Relaxed structures: amorphous SiO2/HfO2 with an oxide layer of 50% Ac and 50% Sm

Each slab has the added oxide between SiO2 below and HfO2 above. Learned potentials melted, quenched and relaxed it. DFT then relaxed only its middle, for up to 12 steps.

A slab (Ac4Hf24O108Si24Sm4), relaxed in r2SCAN:
164
Lattice="10.5 0 0 0 10.5 0 0 0 30" pbc="T T F"
O 8.869 8.301 5.44
O 10.175 5.834 5.561
O 0.759 0.532 5.698
O 0.396 3.266 5.743
O 6.502 7.397 5.687
O 6.655 10.052 5.69
O 6.299 2.237 5.827
O 8.28 4 5.842
O 0.887 8.255 6.002
Si 10.03 7.358 6.128
Si 7.415 8.677 6.085
Si 9.808 4.388 6.236
O 5.803 4.938 6.239
Si 6.811 3.659 6.433
Si 0.844 1.93 6.548
Si 6.358 0.833 6.671
Si 0.954 9.727 6.683
Si 6.037 6.415 6.883
O 2.39 1.992 7.111
O 4.859 0.7 7.388
O 2.43 9.941 7.351
O 4.779 7.23 7.525
O 7.738 0.859 7.57
O 10.222 1.77 7.748
O 9.678 7.114 7.691
O 7.6 8.695 7.727
O 10.159 9.803 7.705
Si 3.263 0.778 7.822
O 9.866 4.404 7.851
O 6.827 3.411 8.03
O 7.197 6.24 8.041
Si 9.21 0.554 8.217
Si 8.287 7.394 8.46
O 2.878 5.903 8.592
O 4.265 3.652 8.849
Si 3.914 7.117 8.868
Si 5.79 3.248 9.282
O 3.259 0.839 9.416
O 1.563 3.862 9.381
Si 10.466 4.26 9.362
Si 3.023 4.546 9.476
O 3.107 8.356 9.607
O 9.233 0.566 9.839
O 5.639 1.783 10.036
O 8.482 7.531 10.035
O 5.098 7.187 10.059
O 9.698 3.111 10.213
O 10.252 5.616 10.229
O 6.294 4.347 10.306
Si 4.367 0.907 10.587
Si 4.239 8.376 10.815
Si 9.847 1.656 10.901
O 3.368 5.079 10.988
O 4.813 9.868 11.029
Si 9.204 6.524 11.117
O 0.869 1.358 11.369
O 8.085 5.532 11.744
O 3.591 1.546 11.843
Si 6.734 4.693 11.803
O 8.899 1.543 12.218
O 3.807 7.594 12.203
Si 3.973 5.883 12.287
O 9.875 7.301 12.315
Si 2.06 1.423 12.541
O 5.547 5.561 12.479
O 6.851 3.284 12.598
Si 8.164 2.549 13.296
O 1.986 10.457 13.256
O 1.998 2.712 13.468
O 3.23 5.432 13.602
Ac 10.268 9.229 13.791
O 9.086 3.726 13.851
Ac 0.712 5.13 14.094
O 1.251 7.606 14.309
O 7.617 1.684 14.537
Sm 3.147 8.772 14.469
Ac 4.113 3.477 14.915
O 5.338 9.33 15.455
O 5.833 4.917 15.789
O 2.183 4.094 15.973
O 9.168 9.491 15.976
O 10.209 2.163 16.081
Sm 8.293 3.508 16.145
O 9.993 4.988 16.129
O 1.543 9.715 16.133
Sm 7.087 0.202 16.238
O 3.407 7.565 16.299
O 5.949 2.165 16.76
O 6.947 7.064 16.882
Hf 0.125 0.506 17.099
Hf 5.174 8.309 17.149
Si 6.154 5.644 17.181
Hf 0.715 3.673 17.282
Hf 2.017 8.235 17.592
Sm 9.154 7.757 17.653
O 8.725 0.752 17.997
O 6.899 4.458 18.037
O 0.673 6.758 17.994
O 1.305 1.782 18.144
O 4.928 6.263 18.094
O 6.074 9.839 18.11
O 9.361 3.628 18.293
O 3.688 9.111 18.32
O 0.505 9.45 18.491
Hf 5.728 2.632 18.674
O 1.445 4.344 19.006
O 8.291 6.303 19.193
O 4.455 1.271 19.325
O 4.487 3.974 19.373
O 8.233 8.949 19.388
O 7.359 2.422 19.823
Hf 8.315 4.319 19.754
O 2.249 7.684 19.764
Hf 8.211 0.43 19.911
Hf 4.715 9.854 19.913
Hf 1.015 6.042 20.03
Ac 2.485 2.499 20.229
Hf 4.673 5.906 20.155
O 5.662 7.822 20.172
Hf 0.955 9.143 20.438
Hf 7.688 7.495 20.588
O 10.176 7.646 20.591
O 9.962 0.06 20.821
O 9.915 4.903 20.841
O 6.503 5.325 20.812
O 2.806 10.226 20.799
O 6.472 10.371 20.834
O 2.848 5.318 20.882
O 1.137 1.302 22.462
O 4.64 1.297 22.462
O 8.145 1.301 22.466
O 4.642 6.548 22.471
O 8.148 6.55 22.47
O 1.14 6.553 22.474
O 1.143 4.025 22.67
O 4.64 4.021 22.66
O 8.145 4.024 22.665
O 1.144 9.272 22.662
O 4.645 9.27 22.656
O 8.148 9.273 22.66
Hf 2.895 10.387 22.942
Hf 6.396 10.388 22.945
Hf 9.896 10.392 22.948
Hf 2.893 5.139 22.958
Hf 6.393 5.138 22.951
Hf 9.894 5.141 22.959
Hf 4.641 2.55 24.047
Hf 1.142 2.55 24.052
Hf 8.143 2.552 24.052
Hf 1.145 7.806 24.057
Hf 4.646 7.804 24.052
Hf 8.147 7.804 24.053
O 2.89 1.256 24.413
O 6.392 1.257 24.418
O 9.892 1.259 24.423
O 2.895 6.511 24.428
O 6.397 6.508 24.423
O 9.894 6.511 24.432
O 2.894 3.698 24.485
O 6.389 3.699 24.475
O 9.892 3.701 24.484
O 2.898 8.953 24.475
O 6.396 8.95 24.474
O 9.896 8.955 24.48

A slab (Ac4Hf24O108Si24Sm4), relaxed in r2SCAN:
164
Lattice="10.5 0 0 0 10.5 0 0 0 29" pbc="T T F"
O 4.819 0.511 5.118
O 2.461 5.691 5.282
O 5.513 8.206 5.27
O 2.208 0.648 5.446
O 7.657 6.452 5.423
O 1.726 8.403 5.385
O 7.354 10.024 5.386
O 10.147 10.12 5.358
O 3.628 3.132 5.472
O 5.112 5.533 5.459
O 10.402 6.494 5.652
Si 5.764 9.775 5.713
Si 3.611 1.467 5.795
Si 3.704 4.766 5.885
Si 6.106 6.777 5.862
Si 1.471 6.856 5.92
Si 1.202 9.896 5.865
Si 8.765 9.824 6.203
Si 8.962 6.721 6.394
O 8.879 8.307 6.799
O 5.441 9.821 7.321
O 8.666 0.412 7.392
O 3.866 1.414 7.395
O 8.414 3.063 7.54
O 3.632 4.993 7.505
O 1.766 6.825 7.529
O 6.324 6.992 7.467
O 1.096 9.805 7.469
O 8.94 5.704 7.674
Si 5.03 0.634 8.212
Si 7.987 1.631 8.189
O 6.371 1.542 8.262
Si 3.048 6.274 8.35
Si 8.961 4.293 8.47
O 4.09 7.516 8.548
O 0.04 3.918 8.831
Si 5.676 7.252 8.916
O 0.986 1.375 8.995
Si 1.037 10.253 9.005
O 8.603 1.622 9.631
O 4.593 0.438 9.74
Si 0.709 2.745 9.747
O 2.371 9.654 9.652
O 8.117 4.561 9.807
O 6.426 8.38 9.808
O 5.75 5.928 9.935
O 2.543 5.983 9.887
O 10.335 9.653 9.894
O 2.17 3.386 10.187
Si 6.801 4.865 10.68
Si 3.476 10.19 10.7
Si 2.109 4.824 10.946
O 6.143 3.493 11.108
O 10.451 2.598 11.189
Si 7.057 8.832 11.242
O 8.611 8.403 11.307
O 4.173 8.945 11.415
Si 9.977 9.307 11.438
Sm 8.129 1.827 11.68
O 0.671 4.989 11.704
O 6.834 10.335 11.708
O 2.891 0.727 11.769
O 7.41 5.639 12.002
O 3.271 4.859 12.059
O 0.636 8.317 12.082
Sm 4.051 6.985 12.191
O 9.701 0.097 12.37
Ac 4.177 2.559 12.411
Si 0.155 3.617 12.506
O 6.415 7.968 12.586
O 9.182 3.424 13.17
Si 6.848 6.505 13.237
O 6.513 1.953 13.375
O 1.3 3.075 13.483
Si 0.99 7.879 13.606
O 5.448 5.873 13.732
O 2.526 7.295 13.835
O 0.009 6.673 14.099
Sm 6.504 10.347 14.081
O 7.899 6.605 14.455
Ac 0.297 1.024 14.594
O 0.926 9.151 14.576
O 3.977 2.894 14.868
Ac 7.264 3.615 14.979
O 4.49 10.235 14.968
Si 9.365 6.49 15.228
O 8.481 10.466 15.229
Ac 3.307 5.174 15.611
O 9.406 4.982 15.809
Sm 2.816 9.04 15.885
O 2.275 0.775 16.02
O 6.265 1.374 15.968
Hf 4.135 1.428 16.167
O 9.315 2.344 16.352
O 5.447 4.524 16.391
O 9.566 7.575 16.387
O 4.307 7.333 16.539
Hf 7.917 0.808 16.882
O 1.627 3.41 17.434
Hf 10.203 3.892 17.461
O 1.65 6.226 17.714
O 6.867 9.505 17.745
O 1.323 9.1 17.773
O 7.205 2.8 17.881
O 4.003 9.799 17.925
O 4.229 2.421 18.036
Hf 0.097 7.513 18.1
Hf 5.302 8.076 18.061
O 6.383 6.18 18.215
Hf 5.65 4.117 18.256
O 9.476 5.639 18.483
O 8.886 0.599 18.701
Hf 2.537 2.844 19.167
O 9.86 3.03 19.158
O 3.919 4.634 19.163
O 9.083 8.046 19.347
Hf 2.554 9.521 19.296
O 3.865 7.739 19.43
Hf 2.599 6.117 19.537
Hf 7.878 6.277 19.526
Hf 8.098 2.411 19.622
Hf 7.801 9.636 19.557
O 1.978 0.947 19.738
O 7.003 4.328 19.975
O 1.525 4.425 20.046
O 1.332 7.798 19.986
O 6.603 7.967 20.013
O 6.77 0.862 20.107
O 2.684 6.135 21.65
O 2.689 2.637 21.65
O 7.941 2.637 21.668
O 7.936 6.14 21.668
O 2.69 9.65 21.651
O 7.945 9.647 21.669
O 0.159 2.637 21.855
O 5.415 2.639 21.86
O 0.156 6.136 21.851
O 5.411 6.141 21.854
O 0.162 9.639 21.856
O 5.416 9.642 21.86
Hf 1.276 0.889 22.137
Hf 1.272 4.387 22.134
Hf 1.271 7.888 22.133
Hf 6.531 0.89 22.154
Hf 6.526 4.389 22.15
Hf 6.526 7.89 22.151
Hf 3.936 2.638 23.241
Hf 3.934 6.138 23.238
Hf 9.19 6.135 23.25
Hf 3.938 9.642 23.239
Hf 9.193 2.635 23.251
Hf 9.195 9.637 23.251
O 2.645 0.894 23.612
O 7.899 0.889 23.63
O 2.641 4.39 23.607
O 7.895 4.388 23.624
O 2.642 7.891 23.602
O 7.896 7.889 23.624
O 5.085 0.889 23.673
O 10.342 0.886 23.671
O 5.081 4.392 23.668
O 10.338 4.386 23.669
O 5.081 7.889 23.67
O 10.338 7.883 23.666

A slab (Ac4Hf24O108Si24Sm4), relaxed in r2SCAN:
164
Lattice="10.5 0 0 0 10.5 0 0 0 30" pbc="T T F"
O 3.666 2.724 5.534
O 3.032 5.545 5.457
O 1.016 7.548 5.492
O 10.329 9.98 5.683
O 8.821 7.913 5.758
O 4.324 0.111 5.919
O 6.169 8.656 5.882
O 1.853 0.997 6.065
O 6.963 6.157 6.122
Si 2.386 6.914 6.139
O 3.54 8.05 6.12
O 9.912 2.078 6.179
Si 3.625 4.202 6.224
Si 10.304 8.427 6.161
Si 3.38 1.358 6.386
Si 7.364 7.682 6.426
Si 0.332 0.782 6.501
Si 4.714 9.126 6.463
O 7.902 3.769 6.611
O 5.187 4.408 6.591
O 10.488 4.592 6.902
Si 9.413 3.357 7.046
Si 6.7 4.818 6.968
O 2.556 3.998 7.447
O 1.871 6.428 7.623
O 10.494 8.426 7.791
Si 1.29 4.928 7.859
O 3.558 1.579 7.993
O 7.48 7.823 8.025
O 0.295 0.471 8.104
O 4.841 9.188 8.065
O 9.469 2.91 8.607
O 6.757 5.049 8.579
Si 10.331 9.633 8.88
O 4.723 3.605 9.207
O 0.654 4.878 9.339
Si 3.335 2.427 9.354
Si 7.694 8.505 9.471
O 8.859 9.63 9.469
O 1.68 2.697 9.565
Si 4.903 8.771 9.586
Si 0.157 3.363 9.702
Si 6.155 4.124 9.814
O 5.075 7.179 9.759
O 6.378 9.35 10.045
O 1.078 9.707 10.006
O 7.221 3.059 10.424
O 3.321 1.24 10.545
O 8.07 7.312 10.463
O 3.695 9.284 10.505
Si 2.415 10.277 10.819
O 9.911 3.239 11.116
O 5.733 5.012 11.101
Si 5.142 6.5 11.235
Si 8.383 2.73 11.612
O 8.492 1.134 11.769
O 3.657 6.632 11.793
Si 7.849 7.444 12.088
O 6.219 7.166 12.262
O 1.157 6.163 12.382
O 1.981 10.325 12.363
O 3.082 4.175 12.455
O 8.061 8.949 12.543
Ac 6.28 0.263 12.573
Si 2.676 5.692 12.74
O 8.876 6.387 12.718
O 7.961 3.436 12.999
Si 10.379 6.461 13.416
Sm 9.787 10.21 13.432
Ac 2.429 2.132 13.468
O 4.867 1.799 13.79
O 0.128 8.017 13.83
O 0.166 1.662 14.222
O 3.185 6.087 14.237
O 4.991 9.405 14.308
O 7.861 0.483 14.403
Ac 5.413 4.739 14.387
O 10.447 5.264 14.469
Ac 2.451 8.446 14.656
Sm 9.312 3.471 14.866
O 6.014 6.978 15.153
O 2.538 0.293 15.526
Si 5.508 8.423 15.51
Sm 4.796 1.013 15.909
O 1.897 2.925 15.865
O 7.416 4.911 15.909
O 10.083 9.921 15.916
O 4.57 3.327 16.178
Hf 8.222 0.456 16.328
O 6.597 9.365 16.341
O 9.17 7.073 16.402
Hf 0.955 1.22 16.469
O 4.208 8.382 16.546
O 9.521 1.951 16.631
O 6.762 1.712 16.819
Si 8.038 6.056 16.919
O 1.624 7.968 16.953
Hf 10.283 8.444 17.424
Hf 2.905 3.62 17.535
Sm 6.284 3.608 18.023
O 1.52 4.963 17.985
O 8.432 4.918 18.086
O 4.468 5.095 18.057
O 7.237 7.055 18.062
O 4.786 10.315 18.137
O 1.757 1.995 18.228
O 8.357 9.917 18.189
O 1.112 10.047 18.162
Hf 3.06 8.843 18.312
Hf 6.395 8.948 18.381
O 4.253 2.511 18.771
O 10 7.221 19.119
O 4.896 7.925 19.172
O 2.562 7.336 19.496
O 6.713 1.973 19.648
O 9.893 1.967 19.62
Hf 1.17 5.858 19.64
Hf 4.485 6.046 19.745
Hf 1.026 0.812 19.768
Hf 8.387 0.793 19.83
Hf 4.891 0.99 19.779
Hf 8.413 6.002 19.761
O 6.438 5.166 20.129
O 3.003 10.307 20.107
O 6.531 9.94 20.194
O 2.912 4.845 20.316
O 9.946 4.884 20.316
O 9.996 10.028 20.344
O 1.217 0.781 21.905
O 4.724 0.783 21.9
O 8.227 0.777 21.909
O 1.213 6.028 21.905
O 4.723 6.028 21.901
O 8.219 6.027 21.905
O 1.217 3.504 22.094
O 4.72 3.506 22.095
O 8.218 3.499 22.094
O 1.222 8.756 22.097
O 4.725 8.758 22.085
O 8.227 8.753 22.097
Hf 2.968 4.624 22.387
Hf 6.471 4.624 22.389
Hf 9.967 4.623 22.387
Hf 2.974 9.875 22.383
Hf 6.478 9.876 22.383
Hf 9.974 9.876 22.394
Hf 1.22 2.039 23.486
Hf 4.721 2.041 23.484
Hf 8.22 2.039 23.49
Hf 1.218 7.29 23.486
Hf 4.721 7.293 23.479
Hf 8.22 7.288 23.487
O 2.976 0.751 23.851
O 6.472 0.752 23.853
O 9.975 0.75 23.866
O 2.969 3.192 23.914
O 6.469 3.193 23.918
O 9.968 3.191 23.915
O 2.969 6.003 23.851
O 6.472 6.002 23.857
O 9.969 5.999 23.857
O 2.975 8.442 23.908
O 6.469 8.443 23.909
O 9.971 8.441 23.922

A slab (Ac4Hf24O108Si24Sm4), relaxed in r2SCAN:
164
Lattice="10.5 0 0 0 10.5 0 0 0 29" pbc="T T F"
O 9.397 2.346 5.013
O 0.727 4.237 5.046
O 8.346 4.826 5.02
Si 9.644 3.925 5.415
O 1.41 1.772 5.483
O 10.32 10.194 5.504
O 6.551 6.678 5.626
O 3.377 3.662 5.69
Si 10.37 1.303 5.799
Si 1.814 3.294 5.893
O 2.364 9.515 6.008
Si 7.235 5.285 6.136
O 4.699 8.564 6.232
O 6.019 4.172 6.281
Si 0.819 9.331 6.458
O 4.219 6.012 6.551
Si 5.361 7.169 6.618
Si 4.443 4.417 6.674
O 0.429 7.787 6.787
O 9.6 4.135 7.002
Si 3.451 9.07 7.136
O 9.992 1.498 7.38
O 1.483 3.366 7.491
O 7.773 5.666 7.646
O 2.749 7.837 7.974
O 0.869 9.965 7.959
Si 0.24 4.218 8.12
Si 1.226 7.245 8.135
O 5.928 7.349 8.146
O 4.053 10.207 8.139
O 4.112 3.984 8.199
O 0.948 5.666 8.232
Si 10.428 0.563 8.634
Si 7.051 6.397 8.869
O 8.974 0.334 9.306
O 7.348 2.324 9.377
O 6.132 0.113 9.534
Si 4.552 0.253 9.549
O 0.962 1.39 9.586
O 3.893 1.71 9.586
O 10.208 3.852 9.61
O 0.756 7.845 9.593
Si 4.008 3.304 9.677
O 6.518 5.119 9.677
O 8.018 7.235 9.851
Si 7.557 0.649 10.124
Si 6.904 3.611 10.233
O 2.847 3.986 10.529
O 5.322 3.421 10.769
O 3.94 9.926 10.844
Si 0.573 8.525 11.022
O 7.805 9.57 11.049
Si 0.727 1.054 11.124
O 0.108 10.062 11.076
Si 9.763 3.715 11.166
Si 8.226 8.071 11.232
O 8.158 3.956 11.261
O 7.332 1.42 11.587
O 10.221 2.168 11.749
O 9.825 7.769 11.745
O 1.943 8.577 11.939
O 2.045 0.843 12.05
Si 2.913 9.925 12.081
O 10.495 4.599 12.283
Sm 3.75 4.688 12.386
O 7.52 7.314 12.49
Si 7.45 1.28 13.159
O 5.7 5.494 13.246
O 3.538 9.906 13.566
O 8.516 0.187 13.671
Si 6.728 6.639 13.715
O 2.54 5.995 13.751
O 6.032 0.845 13.87
O 7.857 2.685 13.915
O 4.343 3.188 13.974
Ac 0.049 6.124 14.007
O 5.952 7.845 14.484
Ac 10.256 2.099 14.598
Hf 4.119 1.168 14.663
O 7.724 5.871 14.769
Sm 6.246 3.894 14.92
O 2.27 1.977 14.964
Ac 3.55 7.688 15.163
Sm 7.138 9.641 15.195
O 10.063 4.269 15.536
O 9.489 8.254 15.574
Sm 2.992 3.902 15.979
O 4.912 10.184 15.97
O 4.775 5.595 16.084
O 1.179 10.085 16.086
O 9.078 0.348 16.154
O 4.903 2.249 16.314
Si 10.139 9.565 16.255
O 1.85 5.898 16.361
Ac 8.672 5.843 17.19
O 6.994 9.942 17.628
Hf 5.287 0.66 17.706
O 2.58 2.37 17.732
O 6.751 7.373 17.748
O 7.065 1.936 17.924
O 3.438 7.563 17.898
O 10.132 9.599 17.912
Hf 1.54 0.555 18.023
O 10.323 1.81 17.981
Hf 5.155 6.157 17.986
O 0.042 6.987 18.114
O 3.422 10.414 18.128
O 6.426 4.656 18.189
Hf 8.595 0.591 18.275
Hf 1.864 6.139 18.305
O 3.62 4.865 18.507
O 8.8 4.242 19.054
O 1.288 4.425 19.266
Hf 3.134 3.167 19.443
Hf 6.997 3.228 19.418
Hf 6.895 8.523 19.448
Hf 10.332 3.107 19.535
Hf 3.45 8.829 19.527
O 1.524 9.694 19.543
Hf 10.287 8.359 19.562
O 5.283 9.805 19.56
O 5.025 2.312 19.68
O 8.554 9.725 19.758
O 5.127 7.192 19.927
O 1.583 1.865 20.002
O 8.591 1.883 20
O 8.563 7.204 19.978
O 1.703 7.266 20.036
O 3.345 3.115 21.614
O 6.845 3.117 21.615
O 10.339 3.119 21.616
O 3.344 8.367 21.626
O 6.845 8.369 21.628
O 10.337 8.371 21.628
O 3.346 0.589 21.812
O 6.847 0.589 21.815
O 10.346 0.591 21.815
O 3.347 5.842 21.818
O 6.848 5.842 21.82
O 10.347 5.844 21.822
Hf 1.596 1.705 22.097
Hf 5.098 1.704 22.097
Hf 8.596 1.707 22.1
Hf 1.596 6.957 22.111
Hf 5.098 6.956 22.111
Hf 8.596 6.96 22.115
Hf 3.347 4.367 23.2
Hf 6.848 4.366 23.203
Hf 10.347 4.368 23.203
Hf 3.346 9.622 23.206
Hf 6.846 9.622 23.209
Hf 10.345 9.624 23.21
O 1.597 0.269 23.628
O 5.095 0.269 23.629
O 8.597 0.271 23.631
O 1.595 3.074 23.568
O 5.096 3.073 23.569
O 8.595 3.074 23.575
O 1.6 5.514 23.634
O 5.097 5.513 23.633
O 8.598 5.515 23.635
O 1.593 8.328 23.581
O 5.095 8.327 23.583
O 8.593 8.328 23.59

A slab (Ac4Hf24O108Si24Sm4), relaxed in r2SCAN:
164
Lattice="10.5 0 0 0 10.5 0 0 0 30" pbc="T T F"
O 9.19 0.723 5.418
O 6.332 1.3 5.397
O 3.861 0.31 5.561
O 1.359 10.039 5.644
O 3.289 8.157 5.824
O 3.444 5.372 5.977
Si 7.74 1.018 6.172
Si 2.856 9.693 6.207
Si 10.483 0.13 6.289
Si 4.929 1.329 6.251
O 4.402 2.863 6.331
Si 3.821 6.833 6.603
O 5.456 6.79 6.62
Si 3.469 4.04 6.926
O 7.414 4.981 6.89
O 1.947 3.514 6.976
O 8.003 7.577 6.986
O 7.447 10.14 6.953
O 9.841 3.925 7.124
O 0.426 1.409 7.159
O 7.867 2.301 7.158
O 9.927 9.384 7.162
Si 6.879 6.454 7.315
Si 0.567 2.962 7.551
Si 8.284 3.799 7.586
Si 8.409 9.022 7.591
O 5.157 0.792 7.785
O 3.045 9.826 7.837
O 3.082 6.84 8.082
O 3.98 4.497 8.431
O 5.314 8.679 8.605
Si 4.472 10.071 8.61
O 6.716 6.516 8.934
O 0.556 2.949 9.169
O 8.104 3.951 9.178
O 8.279 9.181 9.183
Si 3.433 5.806 9.294
Si 5.729 7.533 9.687
O 4.389 0.002 10.162
O 4.535 6.589 10.213
O 10.059 0.951 10.322
Si 0.797 1.996 10.431
O 2.277 5.543 10.406
O 2.204 1.222 10.496
Si 7.866 9.058 10.722
Si 8.044 4.152 10.783
O 9.288 5.262 10.898
O 6.451 8.253 10.942
O 7.75 0.063 11.265
Si 3.339 0.423 11.319
O 8.971 8.125 11.447
Si 8.961 1.143 11.501
O 8.361 2.673 11.491
O 6.765 4.782 11.475
O 0.696 2.88 11.775
Si 9.43 6.574 11.803
Si 1.896 6.057 11.923
O 0.524 6.913 11.93
O 2.776 9.562 11.986
O 4.009 1.295 12.512
O 3.042 7.022 12.554
O 9.714 0.77 12.861
O 1.736 4.857 12.965
Si 1.029 3.437 13.248
O 8.649 6.306 13.172
Si 3.038 8.541 13.23
Ac 5.667 5.748 13.348
O 4.48 3.762 13.389
Si 3.829 2.382 13.746
O 4.482 8.6 13.946
O 2.164 2.508 14.008
O 10.225 3.567 14.208
Ac 9.917 8.941 14.201
O 7.784 10.026 14.167
O 1.957 8.793 14.394
Sm 8.626 1.688 14.627
Hf 8.896 5.195 14.909
Sm 5.865 10.239 14.947
O 7.485 3.666 15.021
O 4.442 1.732 15.107
O 10.483 6.499 15.061
O 7.179 6.276 15.266
O 10.089 0.575 15.839
O 4.522 5.129 16.182
O 7.042 1.166 16.311
Sm 3.526 8.54 16.355
O 5.8 8.538 16.429
Sm 6.001 3.139 16.622
O 2.289 6.742 16.621
O 9.048 8.071 16.59
Ac 1.554 1.858 16.691
O 9.165 5.244 16.934
O 1.963 4.33 17.018
Si 3.187 5.402 17.014
Hf 0.173 6.728 17.016
Hf 7.213 7.254 17.035
O 2.6 10.31 17.221
Ac 8.677 10.318 17.895
O 7.402 3.11 18.532
O 0.416 8.206 18.548
O 3.235 2.741 18.622
O 3.527 5.573 18.646
O 7.166 5.927 18.604
O 0.411 0.553 18.69
O 0.097 3.149 18.737
O 3.439 8.311 18.679
O 7.347 8.497 18.681
O 0.259 5.66 18.788
Hf 8.862 4.527 18.979
Hf 1.899 9.64 19.039
Hf 1.869 4.306 19.24
O 5.553 0.919 19.683
O 8.7 0.851 20.102
Hf 3.543 7.087 20.226
Hf 7.355 7.299 20.249
Hf 0.017 1.793 20.286
Hf 3.868 1.84 20.275
Hf 7.048 2.078 20.288
O 2.373 0.506 20.368
Hf 0.16 7.074 20.364
O 8.914 5.896 20.451
O 1.922 5.821 20.625
O 8.95 3.271 20.74
O 5.408 7.728 20.706
O 1.828 3.063 20.807
O 5.397 3.219 20.848
O 1.897 8.36 20.767
O 9.04 8.379 20.805
O 0.18 1.957 22.436
O 3.676 1.958 22.438
O 7.179 1.958 22.438
O 0.18 7.208 22.441
O 3.677 7.207 22.442
O 7.176 7.209 22.441
O 0.177 4.479 22.629
O 3.678 4.48 22.634
O 7.178 4.48 22.632
O 0.178 9.729 22.632
O 3.681 9.732 22.631
O 7.177 9.729 22.635
Hf 1.927 3.362 22.922
Hf 5.427 3.363 22.922
Hf 8.928 3.362 22.922
Hf 1.929 8.612 22.925
Hf 5.427 8.611 22.928
Hf 8.928 8.612 22.926
Hf 0.179 0.696 24.018
Hf 3.679 0.696 24.019
Hf 7.179 0.695 24.02
Hf 0.178 5.945 24.02
Hf 3.677 5.946 24.023
Hf 7.178 5.946 24.021
O 1.927 1.986 24.395
O 5.429 1.98 24.389
O 8.928 1.982 24.391
O 1.925 4.794 24.449
O 8.928 4.792 24.449
O 1.928 7.236 24.397
O 5.425 7.231 24.397
O 8.928 7.233 24.395
O 1.929 10.046 24.448
O 5.429 4.79 24.451
O 5.427 10.04 24.456
O 8.929 10.042 24.452

A slab (Ac4Hf24O108Si24Sm4), relaxed in r2SCAN:
164
Lattice="10.5 0 0 0 10.5 0 0 0 30" pbc="T T F"
O 3.067 4.83 5.461
O 4.667 7.1 5.529
O 5.625 4.54 5.581
O 2.52 8.545 5.656
O 5.421 1.825 5.841
O 1.335 2.779 5.87
O 0.708 10.421 5.913
Si 4.436 5.567 5.975
O 0.04 7.7 5.99
O 4.965 9.688 5.973
O 9.241 5.176 6.101
O 7.597 3.036 6.34
Si 4.02 8.399 6.265
O 3.071 0.876 6.362
Si 5.995 3.208 6.445
Si 1.106 8.886 6.373
Si 1.522 1.25 6.476
Si 2.011 4.146 6.503
Si 4.64 0.647 6.607
Si 10.241 6.297 6.769
O 1.077 5.396 6.957
Si 8.636 4.002 7.071
O 4.352 5.691 7.596
O 9.753 3.099 7.812
O 2.792 3.655 7.856
O 3.855 8.33 7.895
O 1.115 1.322 8.021
O 5.402 3.393 7.97
O 1.316 8.785 8
O 5.012 0.699 8.191
O 7.817 4.798 8.227
O 9.558 6.74 8.188
Si 4.153 4.334 8.455
Si 10.461 2.067 8.829
Si 2.661 8.774 8.917
Si 8.626 5.834 9.156
O 9.451 1.006 9.489
Si 4.276 0.69 9.628
O 3.148 10.046 9.674
O 3.253 1.939 9.948
O 7.655 6.903 9.895
O 2.536 7.568 9.937
O 4.296 4.759 10.008
O 0.711 2.832 10.16
O 9.418 4.881 10.262
O 1.482 5.188 10.29
O 5.354 0.462 10.761
Si 9.882 0.302 10.938
O 1.032 0.415 10.854
Si 1.975 1.719 10.944
Si 0.284 4.321 10.921
Si 1.982 6.543 10.986
O 9.607 9.198 11.001
Si 7.086 7.392 11.367
Si 4.627 5.314 11.53
O 5.85 6.378 11.616
O 0.695 7.202 11.718
O 6.559 8.886 11.703
O 3.222 6.159 11.988
O 9.246 1.122 12.114
Si 9.846 8.08 12.159
Si 5.418 10.056 12.162
O 8.467 7.186 12.279
O 2.33 2.099 12.399
O 0.343 4.078 12.481
O 4.947 4.135 12.528
O 4.019 9.378 12.534
O 5.895 0.684 13.242
O 10.254 8.596 13.61
Sm 3.964 2.628 13.775
Ac 7.951 1.977 13.854
Ac 2.361 8.182 13.912
Si 0.79 4.261 14.15
O 0.813 5.865 14.3
O 2.174 3.617 14.718
O 10.065 3.489 14.887
Sm 9.75 7.14 15.369
O 3.944 8.903 15.46
O 9.016 1.157 15.738
O 7.551 3.582 15.841
O 4.291 1.94 15.878
O 5.344 5.145 16.067
O 7.672 6.299 16.103
O 1.195 8.079 16.078
O 6.373 10.128 16.262
Hf 4.365 0.045 16.465
Si 6.863 4.891 16.492
Hf 9.355 3.091 16.828
Ac 5.42 7.471 16.797
O 2.349 0.223 16.924
O 8.905 8.658 16.88
Hf 8.106 10.446 17.077
Sm 2.642 2.659 17.272
O 9.783 4.983 17.377
Hf 1.919 8.807 17.746
O 8.126 1.885 18.014
O 3.302 7.197 18.025
O 0.429 2.542 18.12
O 7.057 4.9 18.15
O 4.248 9.657 18.254
Sm 8.682 6.948 18.403
O 3.179 4.349 18.759
O 0.345 10.219 18.818
O 0.41 7.525 18.858
O 6.621 7.559 18.897
O 7.26 10.28 18.945
O 3.603 1.682 19.213
Ac 0.393 4.869 19.683
Hf 0.356 1.521 19.924
Hf 7.361 1.653 19.89
Hf 3.674 6.934 19.972
O 2.381 8.643 19.961
O 8.563 3.259 20.132
Hf 3.752 10.248 20.133
O 5.836 3.031 20.168
Hf 7.068 4.7 20.175
Hf 3.696 3.382 20.323
O 8.816 8.455 20.335
Hf 0.23 8.928 20.325
Hf 6.824 8.953 20.336
O 1.657 2.967 20.568
O 8.714 5.831 20.601
O 4.878 8.441 20.58
O 9.101 0.763 20.735
O 5.231 5.653 20.675
O 1.795 0.393 20.792
O 5.633 0.42 20.757
O 2.129 6.004 20.801
O 0.164 4.485 22.367
O 3.661 4.484 22.368
O 7.161 4.484 22.366
O 0.163 9.736 22.365
O 3.662 9.734 22.366
O 7.163 9.735 22.364
O 0.164 1.762 22.56
O 3.664 1.761 22.561
O 7.163 1.761 22.559
O 0.164 7.012 22.56
O 3.663 7.01 22.563
O 7.164 7.011 22.559
Hf 5.413 0.648 22.849
Hf 8.914 0.649 22.848
Hf 1.913 0.649 22.85
Hf 1.912 5.898 22.852
Hf 5.413 5.897 22.851
Hf 8.914 5.898 22.851
Hf 0.164 3.233 23.949
Hf 7.164 8.484 23.947
Hf 3.664 3.233 23.951
Hf 7.163 3.233 23.95
Hf 0.164 8.485 23.95
Hf 3.664 8.484 23.951
O 1.91 4.528 24.326
O 5.413 4.529 24.326
O 8.913 4.527 24.323
O 1.911 9.779 24.324
O 5.414 9.779 24.323
O 8.912 9.778 24.321
O 1.914 2.086 24.374
O 5.413 2.088 24.374
O 8.913 2.086 24.373
O 1.913 7.337 24.376
O 5.415 7.339 24.373
O 8.914 7.337 24.375
